Relaxed structures: I-42d CuGaS2(110) on Ama2 Sr2SnS4(100)

2 cells of CuGaS2(110) on 2 of Sr2SnS4(100), with [1-10] along [001]; the film is strained by −1.3% and −3.0% in the plane and +1.6% along its normal. The learned potential PET-MAD placed the film on the substrate, for up to three pairs of terminations. DFT then relaxed up to 6 Å on each side of the interface, with the rest of the substrate held and the rest of the film rigid, and the same atoms of each slab alone.

The interface (24 Cu, 24 Ga, 80 S, 8 Sn and 16 Sr atoms), relaxed in r2SCAN+rVV10:
152
Lattice="4.1895 5.9473 0 -8.4424 5.9473 0 0 0 56" pbc="T T F"
Sr -4.183 11.736 7.027
S 1.395 6.453 7.204
S -5.47 6.173 7.318
S -2.026 7.355 8.861
Sn -4.41 7.521 9.001
S 0.215 1.629 9.145
Sn -2.212 1.814 9.121
S -2.569 4.146 9.094
S -4.806 9.914 9.13
Sr 0.517 4.479 9.273
Sr -5.493 4.103 9.528
S -5.092 6.593 11.135
S 1.192 6.664 11.128
Sr 0.012 0.019 11.599
Sr -2.135 6.019 11.564
S -0.506 3.337 12.16
S -2.632 9.284 12.16
Sr -2.451 2.074 14.11
Sn -5.993 4.462 14.11
Sn 0.323 4.461 14.11
S -3.642 4.895 14.11
S 2.674 4.895 14.11
S -7.079 6.631 14.11
S -0.763 6.631 14.11
Sr -4.577 8.021 14.11
S -0.506 3.337 16.06
S -2.632 9.284 16.06
Sr -2.129 5.944 16.609
Sr 4.187 5.943 16.609
S -5.13 6.594 17.157
S 1.186 6.594 17.157
S 0.185 1.514 19.107
Sn -2.224 1.807 19.107
S -2.607 4.166 19.107
Sr -5.664 4.338 19.107
Sr 0.652 4.338 19.107
S -1.941 7.461 19.107
Sn -4.35 7.754 19.107
S -4.733 10.113 19.107
S -5.158 6.568 21.038
S 1.202 6.601 21.069
Sr -2.042 5.96 21.632
Sr 0.091 0.172 21.725
S -2.73 9.293 21.909
S -0.206 3.261 22.194
Sr -5.117 8.417 23.404
S -3.63 4.591 23.817
Sn -1.789 10.132 23.918
Sr -2.481 1.968 24.135
Sn 0.342 4.545 24.181
S 2.675 5.134 24.213
S -0.882 6.558 24.271
S -6.755 6.35 24.463
S -2.854 8.74 25.627
S -0.24 2.892 25.849
Sr -4.022 6.005 26.349
S -3.541 3.085 27.291
S -5.718 8.845 27.383
S -7.833 5.945 27.622
Ga -3.678 9.64 27.64
Ga -1.393 3.667 27.661
S -1.419 5.957 27.718
Cu 0.493 7.052 28.186
Cu -6.008 6.959 28.422
Cu 1.802 3.448 29.393
Cu -4.472 3.47 29.36
Ga -0.377 0.619 29.548
S -2.503 8.888 29.505
S -0.408 2.89 29.575
S -4.572 5.771 29.625
S 1.682 5.771 29.553
Ga -2.447 6.633 29.633
S -3.581 2.86 31.424
S -5.69 8.82 31.434
Cu -3.535 9.512 31.431
Cu -1.441 3.568 31.464
S -7.812 5.825 31.472
S -1.462 5.825 31.502
Ga 0.684 6.542 31.458
Ga -5.681 6.558 31.491
Cu -0.348 0.599 33.364
S -0.41 2.857 33.364
Ga -4.584 3.581 33.365
Ga 1.732 3.581 33.365
S -4.621 5.843 33.365
S 1.695 5.843 33.365
Cu -2.474 6.546 33.364
S -2.537 8.804 33.364
S -3.569 2.855 35.273
Ga -1.427 3.581 35.272
S -7.78 5.844 35.271
S -1.464 5.844 35.271
Cu -5.633 6.543 35.269
Cu 0.683 6.543 35.269
S -5.695 8.802 35.273
Ga -3.553 9.528 35.272
Ga -0.363 0.607 37.178
S -0.4 2.869 37.178
Cu -4.569 3.573 37.177
Cu 1.747 3.573 37.177
S -4.632 5.831 37.177
S 1.684 5.831 37.177
Ga -2.489 6.555 37.178
S -2.526 8.817 37.178
S -3.559 2.87 39.084
Cu -1.411 3.569 39.082
S -7.79 5.829 39.086
S -1.474 5.829 39.086
Ga -5.648 6.555 39.085
Ga 0.668 6.555 39.085
S -5.685 8.818 39.084
Cu -3.538 9.517 39.082
Cu -0.348 0.599 40.99
S -0.41 2.857 40.99
Ga -4.584 3.581 40.991
Ga 1.732 3.581 40.991
S -4.621 5.843 40.991
S 1.695 5.843 40.991
Cu -2.474 6.546 40.99
S -2.537 8.804 40.99
S -3.569 2.855 42.898
Ga -1.427 3.581 42.898
S -7.78 5.844 42.896
S -1.464 5.844 42.896
Cu -5.633 6.543 42.895
Cu 0.683 6.543 42.895
S -5.695 8.802 42.898
Ga -3.553 9.528 42.898
Ga -0.372 0.589 44.794
S -0.411 2.857 44.828
Cu -4.582 3.591 44.791
Cu 1.734 3.591 44.791
S -4.651 5.851 44.799
S 1.665 5.851 44.799
Ga -2.499 6.536 44.794
S -2.538 8.805 44.828
S -3.503 2.938 46.692
S -7.768 5.769 46.66
S -1.452 5.769 46.66
Ga -5.668 6.63 46.709
Ga 0.648 6.63 46.709
S -5.63 8.885 46.692
Cu -1.212 3.469 46.92
Cu -3.339 9.417 46.92
Cu -0.65 0.875 48.06
Ga -5.059 3.748 48.101
Ga 1.257 3.748 48.101
Cu -2.777 6.822 48.06
S -4.73 5.89 48.629
S 1.586 5.89 48.629
S -0.483 2.846 48.989
S -2.609 8.793 48.989

The strained slab of I-42d CuGaS2(110) alone (24 Cu, 24 Ga and 48 S atoms), relaxed in r2SCAN+rVV10:
96
Lattice="4.1895 5.9473 0 -8.4424 5.9473 0 0 0 35.84" pbc="T T F"
S -3.653 2.848 7.059
S -5.78 8.795 7.059
S -7.888 5.894 7.407
S -1.572 5.894 7.407
Ga -1.9 3.746 7.931
Ga -4.026 9.693 7.931
Cu -5.934 6.824 7.972
Cu 0.382 6.823 7.972
Cu -4.402 3.48 9.113
Cu 1.914 3.479 9.113
Ga -0.39 0.682 9.33
Ga -2.516 6.629 9.33
S -0.351 2.942 9.356
S -4.623 5.774 9.389
S 1.693 5.773 9.389
S -2.478 8.89 9.356
S -3.583 2.865 11.219
S -7.825 5.855 11.247
S -1.51 5.855 11.247
S -5.71 8.812 11.219
Cu -1.437 3.596 11.253
Ga -5.674 6.544 11.259
Ga 0.642 6.544 11.259
Cu -3.563 9.543 11.253
Cu -0.364 0.605 13.152
S -0.426 2.863 13.152
Ga -4.6 3.587 13.153
Ga 1.716 3.587 13.153
S -4.637 5.849 13.153
S 1.679 5.849 13.153
Cu -2.49 6.552 13.152
S -2.553 8.81 13.152
S -3.585 2.861 15.06
Ga -1.443 3.587 15.06
S -7.796 5.85 15.058
S -1.48 5.85 15.058
Cu -5.649 6.549 15.057
Cu 0.667 6.549 15.057
S -5.711 8.808 15.06
Ga -3.569 9.534 15.06
Ga -0.379 0.613 16.966
S -0.416 2.875 16.966
Cu -4.585 3.579 16.965
Cu 1.731 3.578 16.965
S -4.648 5.837 16.965
S 1.668 5.836 16.965
Ga -2.505 6.56 16.966
S -2.543 8.823 16.966
S -3.575 2.876 18.871
Cu -1.428 3.575 18.87
S -7.806 5.835 18.873
S -1.49 5.835 18.873
Ga -5.664 6.561 18.873
Ga 0.652 6.561 18.873
S -5.701 8.823 18.871
Cu -3.554 9.522 18.87
Cu -0.364 0.605 20.778
S -0.426 2.863 20.778
Ga -4.6 3.587 20.779
Ga 1.716 3.587 20.779
S -4.637 5.849 20.779
S 1.679 5.849 20.779
Cu -2.49 6.552 20.778
S -2.553 8.81 20.778
S -3.585 2.861 22.686
Ga -1.443 3.587 22.686
S -7.796 5.85 22.684
S -1.48 5.85 22.684
Cu -5.649 6.549 22.683
Cu 0.667 6.549 22.683
S -5.711 8.808 22.686
Ga -3.569 9.534 22.686
Ga -0.388 0.594 24.582
S -0.427 2.863 24.616
Cu -4.598 3.597 24.579
Cu 1.718 3.597 24.579
S -4.667 5.857 24.587
S 1.649 5.857 24.587
Ga -2.515 6.542 24.582
S -2.554 8.81 24.616
S -7.784 5.775 26.448
S -1.468 5.775 26.448
S -3.519 2.944 26.48
Ga -5.684 6.636 26.497
Ga 0.632 6.636 26.497
S -5.646 8.891 26.48
Cu -1.229 3.475 26.708
Cu -3.355 9.422 26.708
Cu -0.666 0.881 27.848
Cu -2.793 6.828 27.848
Ga -5.075 3.754 27.889
Ga 1.241 3.753 27.889
S -4.746 5.896 28.416
S 1.57 5.896 28.416
S -0.499 2.852 28.776
S -2.625 8.799 28.776
